Relaxed structures: CsBe4P3

Hydrostatic pressure was applied to CsBe4P3. The atoms and the lattice relaxed at each pressure.

CsBe4P3 (P4/mmm), relaxed in HSE06 (our DFT code):
{"group": "P4/mmm", "cell": {"a": 3.667, "c": 10.088}, "sites": [["Be", "4i", 0, 0.5, 0.3616], ["Cs", "1a", 0, 0, 0], ["P", "1b", 0, 0, 0.5], ["P", "2h", 0.5, 0.5, 0.2487]]}

CsBe4P3 (P4/mmm), relaxed in LDA (Quantum ESPRESSO):
{"group": "P4/mmm", "cell": {"a": 3.607, "c": 9.799}, "sites": [["Be", "4i", 0, 0.5, 0.3596], ["Cs", "1a", 0, 0, 0], ["P", "1b", 0, 0, 0.5], ["P", "2h", 0.5, 0.5, 0.2424]]}

CsBe4P3 (P4/mmm), at 4 GPa, relaxed in HSE06 (our DFT code):
{"group": "P4/mmm", "cell": {"a": 3.604, "c": 9.796}, "sites": [["Be", "4i", 0, 0.5, 0.3592], ["Cs", "1a", 0, 0, 0], ["P", "1b", 0, 0, 0.5], ["P", "2h", 0.5, 0.5, 0.2423]]}

CsBe4P3 (P4/mmm), at 4 GPa, relaxed in PBEsol (our DFT code):
{"group": "P4/mmm", "cell": {"a": 3.584, "c": 9.655}, "sites": [["Be", "4i", 0, 0.5, 0.3579], ["Cs", "1a", 0, 0, 0], ["P", "1b", 0, 0, 0.5], ["P", "2h", 0.5, 0.5, 0.2379]]}

CsBe4P3 (P4/mmm), at 4 GPa, relaxed in r2SCAN (our DFT code):
{"group": "P4/mmm", "cell": {"a": 3.616, "c": 9.826}, "sites": [["Be", "4i", 0, 0.5, 0.3593], ["Cs", "1a", 0, 0, 0], ["P", "1b", 0, 0, 0.5], ["P", "2h", 0.5, 0.5, 0.243]]}

CsBe4P3 (P4/mmm), at 4 GPa, relaxed in LDA (Quantum ESPRESSO):
{"group": "P4/mmm", "cell": {"a": 3.55, "c": 9.55}, "sites": [["Be", "4i", 0, 0.5, 0.3576], ["Cs", "1a", 0, 0, 0], ["P", "1b", 0, 0, 0.5], ["P", "2h", 0.5, 0.5, 0.2368]]}

CsBe4P3 (P4/mmm), at 8 GPa, relaxed in HSE06 (our DFT code):
{"group": "P4/mmm", "cell": {"a": 3.554, "c": 9.579}, "sites": [["Be", "4i", 0, 0.5, 0.3576], ["Cs", "1a", 0, 0, 0], ["P", "1b", 0, 0, 0.5], ["P", "2h", 0.5, 0.5, 0.2376]]}

CsBe4P3 (P4/mmm), at 8 GPa, relaxed in PBEsol (our DFT code):
{"group": "P4/mmm", "cell": {"a": 3.535, "c": 9.448}, "sites": [["Be", "4i", 0, 0.5, 0.3564], ["Cs", "1a", 0, 0, 0], ["P", "1b", 0, 0, 0.5], ["P", "2h", 0.5, 0.5, 0.2334]]}

CsBe4P3 (P4/mmm), at 8 GPa, relaxed in r2SCAN (our DFT code):
{"group": "P4/mmm", "cell": {"a": 3.565, "c": 9.616}, "sites": [["Be", "4i", 0, 0.5, 0.3578], ["Cs", "1a", 0, 0, 0], ["P", "1b", 0, 0, 0.5], ["P", "2h", 0.5, 0.5, 0.2387]]}

CsBe4P3 (P4/mmm), at 8 GPa, relaxed in LDA (Quantum ESPRESSO):
{"group": "P4/mmm", "cell": {"a": 3.503, "c": 9.359}, "sites": [["Be", "4i", 0, 0.5, 0.3563], ["Cs", "1a", 0, 0, 0], ["P", "1b", 0, 0, 0.5], ["P", "2h", 0.5, 0.5, 0.2326]]}

CsBe4P3 (P4/mmm), at 16 GPa, relaxed in HSE06 (our DFT code):
{"group": "P4/mmm", "cell": {"a": 3.475, "c": 9.261}, "sites": [["Be", "4i", 0, 0.5, 0.3554], ["Cs", "1a", 0, 0, 0], ["P", "1b", 0, 0, 0.5], ["P", "2h", 0.5, 0.5, 0.2309]]}

CsBe4P3 (P4/mmm), at 16 GPa, relaxed in PBEsol (our DFT code):
{"group": "P4/mmm", "cell": {"a": 3.457, "c": 9.141}, "sites": [["Be", "4i", 0, 0.5, 0.3543], ["Cs", "1a", 0, 0, 0], ["P", "1b", 0, 0, 0.5], ["P", "2h", 0.5, 0.5, 0.2269]]}

CsBe4P3 (P4/mmm), at 16 GPa, relaxed in r2SCAN (our DFT code):
{"group": "P4/mmm", "cell": {"a": 3.485, "c": 9.305}, "sites": [["Be", "4i", 0, 0.5, 0.3559], ["Cs", "1a", 0, 0, 0], ["P", "1b", 0, 0, 0.5], ["P", "2h", 0.5, 0.5, 0.2325]]}

CsBe4P3 (P4/mmm), at 16 GPa, relaxed in LDA (Quantum ESPRESSO):
{"group": "P4/mmm", "cell": {"a": 3.429, "c": 9.072}, "sites": [["Be", "4i", 0, 0.5, 0.3544], ["Cs", "1a", 0, 0, 0], ["P", "1b", 0, 0, 0.5], ["P", "2h", 0.5, 0.5, 0.2266]]}
